Relaxed surfaces of CaPd2Al3 (P6/mmm)

Miller indices refer to the conventional cell with roughly a = 5.4 Å, c = 4.2 Å. A slab's termination, or an adsorbate's site, needn't be the most stable one. Unless it was free, the lattice is the bulk crystal's, which may come from another functional.

A (10-10) slab (9 Al, 3 Ca and 6 Pd atoms), relaxed in r2SCAN with the first 6 atoms held:
18
Lattice="4.1652 0 0 0 5.4568 0 0 0 27.6219" pbc="T T F"
Pd 0 2.728 12.236
Al 2.083 1.364 13.023
Al 2.083 4.093 13.023
Pd 0 0 13.811
Al 2.083 0 15.386
Ca 0 2.728 15.386
Pd 0 0 7.913
Al 2.083 1.363 8.233
Al 2.083 4.094 8.233
Pd 0 2.728 8.95
Al 2.083 2.728 10.64
Ca 0 0 10.724
Pd 0 0 16.942
Al 2.083 1.352 17.758
Al 2.083 4.105 17.758
Pd 0 2.728 18.484
Ca 0 0 20.049
Al 2.083 2.728 20.079

A (11-20) slab (30 Al, 10 Ca and 20 Pd atoms), relaxed in r2SCAN:
60
Lattice="8.3304 0 0 0 9.4514 0 0 0 28.6619" pbc="T T F"
Al 6.248 2.384 7.705
Al 2.083 7.068 7.705
Al 2.083 0.102 8.786
Al 6.248 9.35 8.786
Ca 0 4.726 8.86
Ca 4.165 4.726 8.86
Pd 4.231 1.495 9.019
Pd 8.265 1.495 9.019
Pd 0.065 7.956 9.019
Pd 4.1 7.956 9.019
Al 2.083 2.391 10.129
Al 6.248 7.06 10.129
Al 6.248 2.353 10.333
Al 2.083 7.099 10.333
Pd 0.013 3.152 11.588
Pd 4.152 3.152 11.588
Al 2.083 4.706 11.553
Al 6.248 4.746 11.553
Pd 4.178 6.299 11.588
Pd 8.317 6.299 11.588
Ca 0 0 11.651
Ca 4.165 0 11.651
Al 2.083 2.355 12.944
Al 6.248 7.097 12.944
Al 6.248 2.392 12.996
Al 2.083 7.059 12.996
Al 6.248 0.005 14.331
Pd 0.022 1.585 14.331
Pd 4.143 1.585 14.331
Ca 0 4.726 14.331
Ca 4.165 4.726 14.331
Pd 4.188 7.866 14.331
Pd 8.308 7.866 14.331
Al 2.083 9.446 14.331
Al 2.083 2.355 15.718
Al 6.248 2.392 15.665
Al 2.083 7.059 15.665
Al 6.248 7.097 15.718
Ca 0 0 17.011
Ca 4.165 0 17.011
Pd 0.013 3.152 17.074
Pd 4.152 3.152 17.074
Al 2.083 4.706 17.109
Al 6.248 4.746 17.109
Pd 4.178 6.299 17.074
Pd 8.317 6.299 17.074
Al 6.248 2.353 18.329
Al 2.083 7.099 18.329
Al 2.083 2.391 18.532
Al 6.248 7.06 18.532
Pd 4.231 1.495 19.643
Pd 8.265 1.495 19.643
Pd 0.065 7.956 19.643
Pd 4.1 7.956 19.643
Ca 0 4.726 19.802
Ca 4.165 4.726 19.802
Al 2.083 0.102 19.876
Al 6.248 9.35 19.876
Al 6.248 2.384 20.957
Al 2.083 7.068 20.957

A (11-21) slab (30 Al, 10 Ca and 20 Pd atoms), relaxed in r2SCAN:
60
Lattice="6.8648 0 0 -0.7169 13.7108 0 0 0 26.4316" pbc="T T F"
Al 6.779 0.079 7.751
Al 0.844 2.389 8.603
Ca 4.324 2.391 8.61
Ca 3.975 9.273 8.643
Al 3.824 12.74 8.63
Al 4.224 5.881 8.668
Al 0.487 9.156 8.679
Pd 2.163 0.144 8.787
Pd 6.455 4.673 8.831
Pd 1.869 7.004 8.824
Pd 6.124 11.507 8.761
Al 1.982 4.616 9.674
Al 1.636 11.481 9.687
Pd 2.173 2.316 10.905
Al 6.673 3.415 10.937
Pd 4.299 4.546 10.922
Ca -0.359 6.863 10.938
Al 3.083 6.866 10.949
Pd 1.838 9.191 10.931
Al 6.314 10.255 10.943
Pd 3.937 11.407 10.912
Al 3.457 0.008 10.95
Ca 6.141 13.706 11.007
Al 4.49 2.247 12.105
Al 4.146 9.098 12.091
Al 2.351 1.033 13.209
Pd 0 2.178 13.216
Ca 2.169 4.457 13.216
Al 5.601 4.457 13.216
Pd 4.337 6.736 13.215
Al 1.987 7.88 13.222
Pd -0.368 9.012 13.209
Ca 1.81 11.312 13.216
Al 5.243 11.312 13.216
Pd 3.989 13.612 13.223
Al -0.152 6.667 14.326
Al -0.525 13.526 14.341
Ca 4.344 8.918 15.424
Al 1.254 2.048 15.483
Ca 4.697 2.051 15.493
Pd 0.039 4.368 15.51
Al 4.53 5.499 15.495
Pd 2.165 6.598 15.527
Al 0.881 8.906 15.481
Pd -0.316 11.218 15.52
Al 4.171 12.369 15.489
Pd 1.783 13.433 15.501
Al 1.985 11.143 16.745
Al 2.355 4.298 16.758
Pd 2.469 1.91 17.608
Pd 4.747 4.241 17.601
Pd 2.174 8.769 17.644
Pd 4.361 11.118 17.671
Al 0.113 3.033 17.763
Ca 0.013 6.523 17.822
Al 3.494 6.525 17.828
Al -0.204 9.884 17.802
Ca -0.355 13.352 17.789
Al 3.134 13.469 17.753
Al 4.424 8.835 18.68

A (20-21) slab (30 Al, 10 Ca and 20 Pd atoms), relaxed in r2SCAN:
60
Lattice="9.9585 0 0 -2.99 10.4959 0 0 0 25.2959" pbc="T T F"
Ca 6.899 10.477 7.666
Pd 1.961 9.08 8.43
Al 6.705 0.49 8.495
Al 1.045 3.049 8.526
Al 6.019 3.108 8.546
Pd 3.54 3.836 8.461
Al 5.247 5.774 8.548
Al -0.527 8.444 8.532
Al 4.448 8.367 8.496
Pd 8.43 2.35 8.945
Pd 6.89 7.693 8.961
Ca 3.474 0.985 9.505
Ca 1.944 6.231 9.472
Pd 6.988 4.83 10.214
Pd 5.457 10.065 10.295
Al -0.516 4.103 10.53
Al -1.277 6.735 10.542
Al 0.254 1.482 10.583
Al -2.005 9.367 10.595
Al 2.996 9.364 10.613
Al 4.534 4.132 10.655
Pd 1.984 3.424 10.971
Pd 0.48 8.622 10.989
Ca 6.976 1.984 11.633
Ca 5.477 7.24 11.645
Pd 0.501 5.816 12.227
Pd 2.008 0.569 12.286
Al 3.733 2.481 12.636
Al 2.984 5.105 12.648
Al 7.963 5.105 12.648
Al 1.489 10.353 12.648
Al 6.468 10.353 12.648
Al 2.235 7.73 12.66
Pd 3.96 9.642 13.01
Pd 5.467 4.395 13.069
Ca 0.491 2.971 13.651
Ca -1.008 8.227 13.663
Pd 5.488 1.588 14.307
Pd 3.984 6.787 14.325
Al 1.433 6.079 14.641
Al 2.971 0.847 14.683
Al 7.972 0.844 14.701
Al 5.714 8.729 14.713
Al 7.244 3.475 14.754
Al 6.483 6.108 14.766
Pd 0.511 0.146 15.001
Pd -1.021 5.381 15.081
Ca 4.024 3.98 15.824
Ca 2.493 9.225 15.791
Pd 9.036 2.518 16.334
Pd 7.496 7.861 16.351
Al 0.72 4.437 16.748
Al -0.051 7.102 16.75
Al 1.519 1.844 16.8
Al 6.495 1.766 16.764
Pd 2.428 6.375 16.835
Al 4.923 7.162 16.77
Al -0.737 9.721 16.8
Pd 4.006 1.131 16.866
Ca 6.037 10.23 17.63

A (30-31) slab (21 Al, 7 Ca and 14 Pd atoms), relaxed in r2SCAN with the first 13 atoms held:
42
Lattice="5.4568 0 0 2.7284 13.3593 0 0 0 25.3337" pbc="T T F"
Al 2.728 9.74 11.193
Pd 5.457 2.781 11.93
Al 1.364 5.008 11.93
Al 4.093 5.008 11.93
Pd 2.728 7.235 11.93
Ca 5.457 11.688 11.93
Al 5.457 0.276 12.667
Ca 2.728 2.224 13.404
Pd 5.457 6.677 13.404
Al 4.093 8.904 13.404
Al 6.821 8.904 13.404
Pd 2.728 11.13 13.404
Al 5.457 4.172 14.14
Ca 2.725 13.316 7.719
Al 2.725 1.816 8.274
Al 4.093 10.52 8.936
Al 6.817 10.521 8.937
Pd 5.454 12.661 9.03
Ca 5.455 3.797 9.063
Pd 2.727 8.361 9.177
Al 2.725 5.849 9.688
Pd 2.727 3.352 10.419
Ca 5.456 7.743 10.411
Al 1.366 1.092 10.467
Al 4.087 1.092 10.468
Pd 2.726 12.204 10.495
Ca 2.729 6.135 14.819
Pd 5.458 10.582 14.837
Al 4.079 12.814 14.88
Al 6.836 12.815 14.881
Pd 5.458 1.673 14.973
Al 5.457 8.005 15.563
Pd 2.728 1.109 16.184
Al 1.382 3.285 16.432
Al 4.074 3.285 16.433
Ca 2.728 10.056 16.393
Pd 5.456 5.462 16.462
Al 5.456 11.981 17.055
Pd 2.728 5.176 17.47
Pd 5.456 9.422 17.54
Al 4.089 7.252 17.793
Al 6.823 7.252 17.795

A (21-30) slab (18 Al, 6 Ca and 12 Pd atoms), relaxed in r2SCAN with the first 17 atoms held:
36
Lattice="4.1652 0 0 0 14.4372 0 0 0 26.6299" pbc="T T F"
Al 2.083 5.672 11.082
Al 2.083 12.89 11.082
Pd 0 4.125 11.38
Ca 0 1.031 11.975
Al 2.083 8.25 11.975
Pd 0 12.375 12.571
Al 2.083 3.609 12.868
Al 2.083 10.828 12.868
Pd 0 9.281 13.166
Ca 0 6.187 13.762
Al 2.083 13.406 13.762
Pd 0 3.094 14.357
Al 2.083 1.547 14.655
Al 2.083 8.765 14.655
Pd 0 0 14.952
Al 2.083 4.125 15.548
Ca 0 11.344 15.548
Al 2.083 2.701 7.658
Ca 0 5.196 8.476
Pd 0 2.012 8.998
Al 2.083 0.446 9.214
Al 2.083 7.72 9.323
Pd 0 13.574 9.818
Ca 0 10.301 10.228
Al 2.083 3.076 10.266
Pd 0 7.207 10.825
Pd 0 8.208 16.27
Pd 0 5.233 16.447
Al 2.083 13.904 16.376
Al 2.083 6.678 16.531
Ca 0 2.114 17.297
Al 2.083 9.287 17.387
Pd 0 13.403 17.937
Pd 0 10.459 18.209
Al 2.083 11.872 18.316
Al 2.083 0.089 18.942
